Relaxed crystal structures

CuMoO2 (R-3m), relaxed in r2SCAN:
{"group": "R-3m", "cell": {"a": 2.779, "c": 19.235}, "sites": [["Cu", "3a", 0, 0, 0], ["Mo", "3b", 0, 0, 0.5], ["O", "6c", 0, 0, 0.0964]]}
